Relaxed crystal structures

Te2BrCl (C2/m), relaxed in HSE06+D3:
{"group": "C2/m", "cell": {"a": 14.364, "b": 4.041, "c": 10.622, "beta": 127.72}, "sites": [["Te", "4i", 0.0774, 0, 0.3458], ["Te", "4i", 0.3043, 0, 0.6995], ["Br", "4i", 0.345, 0, 0.3093], ["Cl", "4i", 0.0918, 0, 0.9289]]}

GaTe (P63/mmc), relaxed in HSE06+D3:
{"group": "P6_3/mmc", "cell": {"a": 4.025, "c": 16.434}, "sites": [["Ga", "4f", "1/3", "2/3", 0.1764], ["Te", "4f", "1/3", "2/3", 0.5997]]}

InGaTe2 (I4/mcm), relaxed in HSE06+D3:
{"group": "I4/mcm", "cell": {"a": 8.161, "c": 6.636}, "sites": [["In", "4a", 0, 0, 0.25], ["Ga", "4b", 0, 0.5, 0.25], ["Te", "8h", 0.1769, 0.6769, 0]]}

Te2IBr (C2/m), relaxed in HSE06+D3:
{"group": "C2/m", "cell": {"a": 14.362, "b": 4.057, "c": 11.234, "beta": 126.29}, "sites": [["Te", "4i", 0.0732, 0, 0.3407], ["Te", "4i", 0.2996, 0, 0.6864], ["Br", "4i", 0.3522, 0, 0.3243], ["I", "4i", 0.113, 0, 0.9492]]}

Te2IBr (C2/m), relaxed in HSE06+D3:
{"group": "C2/m", "cell": {"a": 15.415, "b": 4.113, "c": 11.227, "beta": 128.78}, "sites": [["Te", "4i", 0.0865, 0, 0.3501], ["Te", "4i", 0.3043, 0, 0.6938], ["I", "4i", 0.3412, 0, 0.3023], ["Br", "4i", 0.0893, 0, 0.9294]]}

Te2ICl (C2/m), relaxed in HSE06+D3:
{"group": "C2/m", "cell": {"a": 13.81, "b": 4.024, "c": 10.912, "beta": 124.07}, "sites": [["Te", "4i", 0.0728, 0, 0.3441], ["Te", "4i", 0.2951, 0, 0.6857], ["Cl", "4i", 0.3534, 0, 0.3304], ["I", "4i", 0.1134, 0, 0.9441]]}

Te2ICl (C2/m), relaxed in HSE06+D3:
{"group": "C2/m", "cell": {"a": 13.543, "b": 4.03, "c": 9.573, "beta": 96.6}, "sites": [["Te", "4i", 0.8477, 0, 0.3487], ["Te", "4i", 0.8029, 0, 0.6754], ["Cl", "4i", 0.5558, 0, 0.3373], ["I", "4i", 0.1205, 0, 0.928]]}

NaGaTe2 (I4/mcm), relaxed in HSE06+D3:
{"group": "I4/mcm", "cell": {"a": 7.911, "c": 6.699}, "sites": [["Na", "4a", 0, 0, 0.25], ["Ga", "4b", 0, 0.5, 0.25], ["Te", "8h", 0.1806, 0.6806, 0]]}

NaTaTe2 (P63/mmc), relaxed in HSE06+D3:
{"group": "P6_3/mmc", "cell": {"a": 3.676, "c": 15.798}, "sites": [["Na", "2a", 0, 0, 0], ["Ta", "2b", 0, 0, 0.25], ["Te", "4f", "1/3", "2/3", 0.1382]]}

KTaTe2 (P63/mmc), relaxed in HSE06+D3:
{"group": "P6_3/mmc", "cell": {"a": 3.723, "c": 17.195}, "sites": [["K", "2a", 0, 0, 0], ["Ta", "2b", 0, 0, 0.25], ["Te", "4f", "1/3", "2/3", 0.1486]]}

KTaTe2 (P-6m2), relaxed in HSE06+D3:
{"group": "P-6m2", "cell": {"a": 3.717, "c": 8.613}, "sites": [["Ta", "1a", 0, 0, 0], ["K", "1b", 0, 0, 0.5], ["Te", "2h", "1/3", "2/3", 0.203]]}
